Relaxed crystal structures

ZrMoO4 (I41/amd), relaxed in r2SCAN+U:
{"group": "I4_1/amd", "origin": 2, "cell": {"a": 5.018, "c": 10.034}, "sites": [["Zr", "4a", 0, 0.75, 0.125], ["Mo", "4b", 0, 0.25, 0.375], ["O", "16f", 0.2562, 0, 0]]}

Li2Mo4O13 (P-1), relaxed in r2SCAN+U:
{"group": "P-1", "cell": {"a": 8.246, "b": 8.571, "c": 11.459, "alpha": 96.03, "beta": 109.62, "gamma": 95.16}, "sites": [["Li", "2i", 0.1954, 0.4849, 0.0006], ["Li", "2i", 0.2831, 0.1204, 0.6247], ["Li", "2i", 0.3246, 0.9196, 0.37], ["Mo", "2i", 0.0095, 0.4183, 0.6367], ["Mo", "2i", 0.036, 0.208, 0.3601], ["Mo", "2i", 0.1482, 0.8415, 0.0308], ["Mo", "2i", 0.3542, 0.7708, 0.6344], ["Mo", "2i", 0.3828, 0.5622, 0.3619], ["Mo", "2i", 0.4546, 0.1778, 0.9645], ["O", "1a", 0, 0, 0], ["O", "2i", -0.0025, 0.3282, 0.0043], ["O", "2i", 0.046, 0.8245, 0.7999], ["O", "2i", 0.0909, 0.4328, 0.7935], ["O", "2i", 0.1085, 0.2712, 0.5779], ["O", "2i", 0.1242, 0.6011, 0.6001], ["O", "2i", 0.169, 0.4114, 0.3831], ["O", "2i", 0.1623, 0.8916, 0.6118], ["O", "2i", 0.1837, 0.0774, 0.406], ["O", "2i", 0.2281, 0.8745, 0.1908], ["O", "2i", 0.2203, 0.7008, 0.4091], ["O", "2i", 0.2972, 0.5177, 0.2048], ["O", "2i", 0.3191, 0.7106, -0.0001], ["O", "2i", 0.3502, 0.9962, 0.0063], ["O", "2i", 0.3512, 0.3286, 0.0025], ["O", "2i", 0.3753, 0.144, 0.8041], ["O", "2i", 0.431, 0.779, 0.7917], ["O", "2i", 0.4638, 0.5918, 0.5851], ["O", "2i", 0.4737, 0.2701, 0.6134], ["O", "2i", 0.4726, 0.9223, 0.599]]}
